Relaxed structures: P3121 GeO2(10-10) on Ibam SiSe2(100)

2 cells of GeO2(10-10) on 1 of SiSe2(100), with [0001] along [001]; the film is strained by +3.5% and −2.2% in the plane and −0.4% along its normal. The learned potential PET-MAD placed the film on the substrate, for up to three pairs of terminations. DFT then relaxed up to 6 Å on each side of the interface, with the rest of the substrate held and the rest of the film rigid, and the same atoms of each slab alone.

The interface (30 Ge, 60 O, 24 Se and 12 Si atoms), relaxed in r2SCAN+rVV10:
126
Lattice="5.8508 0 0 0 9.6415 0 0 0 53.76" pbc="T T F"
Se 0.01 3.614 7.371
Se 2.932 6.03 7.388
Si 1.473 4.811 8.645
Si 4.398 4.814 8.643
Se 2.938 3.582 9.889
Se 0.011 6.028 9.902
Se 5.849 1.191 10.441
Se 2.924 8.455 10.437
Si 1.462 0.001 11.724
Si 4.387 0 11.724
Se 2.925 1.196 13.001
Se 0 8.445 13.001
Se 0 3.625 13.439
Se 2.925 6.017 13.439
Si 1.463 4.821 14.722
Si 4.388 4.821 14.722
Se 2.925 3.625 16.004
Se 0 6.017 16.004
Se 0 1.196 16.443
Se 2.925 8.445 16.443
Si 1.463 0 17.726
Si 4.388 0 17.726
Se 2.925 1.196 19.008
Se 0 8.445 19.008
Se 0 3.625 19.447
Se 2.925 6.017 19.447
Si 1.458 4.825 20.728
Si 4.395 4.827 20.727
Se 2.929 3.66 22.035
Se 0.002 6.022 22.002
Se 3.034 8.892 22.412
Se 0.053 1.621 22.807
Si 1.476 0.154 23.807
Si 4.555 0.13 23.872
Se 0.113 8.287 24.785
Se 2.998 1.141 25.341
O 5.474 1.909 26.094
O 5.309 6.671 26.803
O 1.96 3.182 27.298
O 2.171 7.786 27.344
Ge 2.595 9.482 27.437
Ge 0.492 2.134 27.491
Ge 0.616 7.122 27.881
O 4.13 0.077 28.244
O 1.258 0.662 28.187
O 3.835 5.112 28.379
Ge 2.396 4.169 28.635
O 1.005 5.366 28.744
O 5.68 2.892 28.999
Ge 5.252 4.559 29.22
O 0.115 7.805 29.45
Ge 4.579 8.839 29.697
O 2.859 3.256 30.054
O 3.083 8.004 30.088
O 5.031 0.335 30.948
O 5.086 5.074 30.883
O 2.001 0.947 31.445
O 1.999 5.778 31.446
Ge 2.494 2.61 31.628
Ge 2.501 7.438 31.627
Ge 0.536 0.194 32.044
Ge 0.536 5.014 32.044
O 1.072 3.373 32.294
O 1.072 8.194 32.294
O 3.923 2.787 32.638
O 3.923 7.608 32.638
O 0.004 0.796 33.593
O 0.004 5.617 33.593
Ge 4.44 1.761 33.954
Ge 4.44 6.582 33.954
O 3.022 0.793 34.314
O 3.022 5.614 34.314
O 4.978 2.775 35.267
O 4.978 7.596 35.267
O 1.952 3.383 35.617
O 1.952 8.204 35.617
Ge 2.501 0.198 35.872
Ge 2.501 5.019 35.872
Ge 0.536 2.604 36.295
Ge 0.536 7.425 36.295
O 1.072 0.963 36.545
O 1.072 5.783 36.545
O 3.923 0.377 36.889
O 3.923 5.198 36.889
O 0.004 3.207 37.844
O 0.004 8.027 37.844
Ge 4.44 4.172 38.205
Ge 4.44 8.992 38.205
O 3.022 3.203 38.565
O 3.022 8.024 38.565
O 4.978 0.365 39.518
O 4.978 5.186 39.518
O 1.952 0.973 39.868
O 1.952 5.793 39.868
Ge 2.501 2.608 40.123
Ge 2.501 7.429 40.123
Ge 0.536 0.194 40.546
Ge 0.536 5.014 40.546
O 1.072 3.373 40.796
O 1.072 8.194 40.796
O 3.923 2.787 41.14
O 3.923 7.608 41.14
O 5.839 0.785 42.097
O 5.839 5.606 42.097
Ge 4.391 1.698 42.431
Ge 4.391 6.518 42.431
O 2.96 0.677 42.59
O 2.96 5.497 42.59
O 4.781 2.517 43.898
O 4.781 7.338 43.898
O 1.833 3.246 43.962
O 1.833 8.067 43.962
Ge 2.469 0.037 44.124
Ge 2.469 4.858 44.124
O 1.199 0.803 45.049
O 1.199 5.624 45.049
O 3.928 4.817 45.129
O 3.928 9.637 45.129
Ge 1.45 2.461 45.499
Ge 4.387 3.159 45.481
Ge 1.45 7.281 45.499
Ge 4.387 7.979 45.481
O 2.992 2.539 46.378
O 0.039 3.012 46.369
O 2.992 7.36 46.378
O 0.039 7.833 46.369

The strained slab of P3121 GeO2(10-10) alone (30 Ge and 60 O atoms), relaxed in r2SCAN+rVV10:
90
Lattice="5.8508 0 0 0 9.6415 0 0 0 33.6" pbc="T T F"
O 5.692 1.289 6.789
O 5.688 6.121 6.791
Ge 0.648 2.107 7.938
O 2.174 2.982 7.865
Ge 0.65 6.929 7.941
O 2.178 7.801 7.865
O 3.937 0.258 8.836
O 3.933 5.081 8.839
Ge 2.501 4.132 9.12
Ge 2.503 8.952 9.119
O 1.111 0.476 9.201
O 1.108 5.297 9.202
O 5.752 2.861 9.425
O 5.757 7.683 9.431
Ge 5.361 4.539 9.681
Ge 5.363 9.361 9.681
O 2.921 3.266 10.578
O 2.924 8.088 10.579
O 5.145 0.249 11.337
O 5.144 5.067 11.338
O 2.028 0.962 11.98
O 2.028 5.783 11.979
Ge 2.506 2.631 12.135
Ge 2.506 7.452 12.135
Ge 0.545 0.206 12.546
Ge 0.545 5.027 12.546
O 1.082 3.386 12.796
O 1.082 8.206 12.796
O 3.932 2.8 13.14
O 3.932 7.62 13.14
O 0.014 0.809 14.095
O 0.014 5.63 14.095
Ge 4.45 1.774 14.457
Ge 4.45 6.595 14.457
O 3.032 0.806 14.816
O 3.032 5.626 14.816
O 4.987 2.788 15.77
O 4.987 7.609 15.77
O 1.962 3.396 16.119
O 1.962 8.216 16.119
Ge 2.51 0.211 16.375
Ge 2.51 5.031 16.375
Ge 0.545 2.616 16.798
Ge 0.545 7.437 16.798
O 1.082 0.975 17.048
O 1.082 5.796 17.048
O 3.932 0.389 17.392
O 3.932 5.21 17.392
O 0.014 3.219 18.347
O 0.014 8.04 18.347
Ge 4.45 4.184 18.708
Ge 4.45 9.005 18.708
O 3.032 3.216 19.068
O 3.032 8.037 19.068
O 4.987 0.378 20.021
O 4.987 5.198 20.021
O 1.962 0.985 20.371
O 1.962 5.806 20.371
Ge 2.51 2.621 20.626
Ge 2.51 7.442 20.626
Ge 0.545 0.206 21.049
Ge 0.545 5.027 21.049
O 1.082 3.386 21.299
O 1.082 8.206 21.299
O 3.932 2.8 21.643
O 3.932 7.62 21.643
O 5.848 0.798 22.6
O 5.848 5.619 22.6
Ge 4.401 1.71 22.933
Ge 4.401 6.531 22.933
O 2.969 0.689 23.093
O 2.969 5.51 23.093
O 4.79 2.53 24.401
O 4.79 7.351 24.401
O 1.842 3.259 24.464
O 1.842 8.079 24.464
Ge 2.478 0.05 24.627
Ge 2.478 4.871 24.627
O 3.938 0.008 25.631
O 1.208 0.816 25.552
O 3.938 4.829 25.631
O 1.208 5.636 25.552
Ge 1.46 2.473 26.001
Ge 4.396 3.171 25.983
Ge 1.46 7.294 26.001
Ge 4.396 7.992 25.983
O 3.001 2.552 26.881
O 0.048 3.025 26.872
O 3.001 7.372 26.881
O 0.048 7.845 26.872

The interface (30 Ge, 60 O, 24 Se and 12 Si atoms), relaxed in r2SCAN+rVV10:
126
Lattice="5.8508 0 0 0 9.6415 0 0 0 53.76" pbc="T T F"
Se 0.01 3.614 6.689
Se 2.932 6.03 6.706
Si 1.473 4.811 7.963
Si 4.398 4.814 7.96
Se 2.938 3.582 9.207
Se 0.011 6.028 9.22
Se 5.849 1.191 9.758
Se 2.924 8.455 9.755
Si 1.462 0.001 11.042
Si 4.387 0 11.042
Se 2.925 1.196 12.318
Se 0 8.445 12.318
Se 0 3.625 12.757
Se 2.925 6.017 12.757
Si 1.463 4.821 14.04
Si 4.388 4.821 14.04
Se 2.925 3.625 15.322
Se 0 6.017 15.322
Se 0 1.196 15.761
Se 2.925 8.445 15.761
Si 1.463 0 17.044
Si 4.388 0 17.044
Se 2.925 1.196 18.326
Se 0 8.445 18.326
Se 0 3.625 18.765
Se 2.925 6.017 18.765
Si 1.464 4.825 20.046
Si 4.388 4.826 20.046
Se 2.926 3.646 21.332
Se 0.001 6.016 21.332
Se 5.811 1.028 21.771
Se 2.95 8.367 22.353
Si 1.467 0.198 23.254
Si 4.359 0.248 23.34
Se 2.861 1.665 24.268
Se 0.043 8.832 24.804
O 5.53 2.436 25.025
Ge 5.625 1.406 26.316
O 1.522 4.672 26.88
O 4.465 5.201 26.881
O 4.25 0.53 26.986
O 0.729 1.856 27.704
Ge 0.141 5.376 27.729
Ge 3.068 4.587 27.756
O 0.664 7.046 27.994
O 3.313 2.923 28.181
O 3.465 7.832 28.237
Ge 4.051 9.445 28.543
Ge 1.982 2.014 28.889
Ge 2.108 7.087 29.031
O 2.671 5.444 29.248
O 5.555 4.748 29.312
O 2.69 0.509 29.39
O 5.556 9.568 29.415
O 1.419 2.73 30.374
O 1.577 7.649 30.583
Ge 0.12 3.846 30.737
Ge 0.142 8.626 30.812
O 4.514 2.961 31.132
O 4.536 7.713 31.117
O 0.628 0.07 32.067
O 0.628 4.891 32.067
O 3.454 0.678 32.416
O 3.454 5.498 32.416
Ge 4.002 2.313 32.672
Ge 4.002 7.134 32.672
Ge 2.037 4.719 33.094
Ge 2.037 9.54 33.094
O 2.573 3.078 33.344
O 2.573 7.899 33.344
O 5.424 2.492 33.688
O 5.424 7.313 33.688
O 1.506 0.501 34.643
O 1.506 5.322 34.643
Ge 0.091 1.466 35.005
Ge 0.091 6.287 35.005
O 4.524 0.498 35.364
O 4.524 5.319 35.364
O 0.628 2.481 36.318
O 0.628 7.301 36.318
O 3.454 3.088 36.668
O 3.454 7.909 36.668
Ge 4.002 4.724 36.923
Ge 4.002 9.545 36.923
Ge 2.037 2.309 37.346
Ge 2.037 7.13 37.346
O 2.573 0.668 37.596
O 2.573 5.489 37.596
O 5.424 0.082 37.94
O 5.424 4.903 37.94
O 1.506 2.912 38.895
O 1.506 7.733 38.895
Ge 0.091 3.877 39.256
Ge 0.091 8.697 39.256
O 4.524 2.909 39.616
O 4.524 7.729 39.616
O 0.628 0.07 40.569
O 0.628 4.891 40.569
O 3.454 0.678 40.919
O 3.454 5.498 40.919
Ge 4.002 2.313 41.174
Ge 4.002 7.134 41.174
Ge 2.038 4.731 41.582
Ge 2.038 9.552 41.582
O 2.55 3.082 41.798
O 2.55 7.903 41.798
O 5.262 2.339 42.385
O 5.262 7.16 42.385
O 1.579 0.581 43.112
O 1.579 5.402 43.112
Ge 5.065 1.703 44.005
Ge 5.065 6.524 44.005
O 4.588 0.037 44.18
O 4.588 4.858 44.18
Ge 2.051 1.312 44.629
Ge 2.051 6.133 44.629
O 3.499 2.446 44.655
O 3.499 7.267 44.655
O 0.601 2.233 44.942
O 0.601 7.054 44.942
Ge 3.941 4.112 45.727
Ge 3.941 8.933 45.727
O 2.353 0.074 45.801
O 2.353 4.895 45.801
O 4.879 3.672 46.982
O 4.879 8.492 46.982

The strained slab of P3121 GeO2(10-10) alone (30 Ge and 60 O atoms), relaxed in r2SCAN+rVV10:
90
Lattice="5.8508 0 0 0 9.6415 0 0 0 33.6" pbc="T T F"
O 4.542 0.374 6.731
O 1.598 4.75 6.729
O 4.545 5.209 6.736
O 1.592 9.552 6.724
Ge 0.195 0.527 7.616
Ge 3.134 4.651 7.609
Ge 0.198 5.355 7.621
Ge 3.128 9.464 7.602
O 0.644 2.188 7.96
O 0.64 7.014 7.984
O 3.374 2.991 8.054
O 3.377 7.808 8.06
Ge 2.101 2.228 8.972
Ge 2.105 7.05 8.985
O 2.757 0.622 9.138
O 2.759 5.441 9.149
O 5.659 4.7 9.195
O 5.666 9.534 9.201
O 1.623 2.871 10.507
O 1.628 7.697 10.518
Ge 0.198 3.898 10.676
Ge 0.199 8.719 10.678
O 4.588 3.01 11.02
O 4.589 7.829 11.019
O 0.665 0.173 11.961
O 0.665 4.994 11.961
O 3.49 0.781 12.311
O 3.49 5.602 12.311
Ge 4.038 2.417 12.566
Ge 4.038 7.237 12.566
Ge 2.073 0.002 12.989
Ge 2.073 4.823 12.989
O 2.61 3.181 13.239
O 2.61 8.002 13.239
O 5.46 2.595 13.583
O 5.46 7.416 13.583
O 1.542 0.605 14.538
O 1.542 5.425 14.538
Ge 0.127 1.57 14.899
Ge 0.127 6.39 14.899
O 4.56 0.601 15.259
O 4.56 5.422 15.259
O 0.665 2.584 16.212
O 0.665 7.404 16.212
O 3.49 3.191 16.562
O 3.49 8.012 16.562
Ge 4.038 0.006 16.817
Ge 4.038 4.827 16.817
Ge 2.073 2.412 17.24
Ge 2.073 7.233 17.24
O 2.61 0.771 17.49
O 2.61 5.592 17.49
O 5.46 0.185 17.834
O 5.46 5.006 17.834
O 1.542 3.015 18.789
O 1.542 7.836 18.789
Ge 0.127 3.98 19.151
Ge 0.127 8.801 19.151
O 4.56 3.012 19.51
O 4.56 7.832 19.51
O 0.665 0.173 20.464
O 0.665 4.994 20.464
O 3.49 0.781 20.813
O 3.49 5.602 20.813
Ge 4.038 2.417 21.069
Ge 4.038 7.237 21.069
Ge 2.075 0.013 21.476
Ge 2.075 4.834 21.476
O 2.586 3.185 21.693
O 2.586 8.006 21.693
O 5.298 2.442 22.279
O 5.298 7.263 22.279
O 1.616 0.684 23.007
O 1.616 5.505 23.007
Ge 5.102 1.806 23.899
Ge 5.102 6.627 23.899
O 4.624 0.14 24.074
O 4.624 4.961 24.074
Ge 2.087 1.415 24.523
O 3.535 2.55 24.55
Ge 2.087 6.236 24.523
O 3.535 7.37 24.55
O 0.638 2.336 24.836
O 0.638 7.157 24.836
Ge 3.977 4.215 25.622
Ge 3.977 9.036 25.622
O 2.39 0.178 25.695
O 2.39 4.998 25.695
O 4.915 3.775 26.876
O 4.915 8.596 26.876
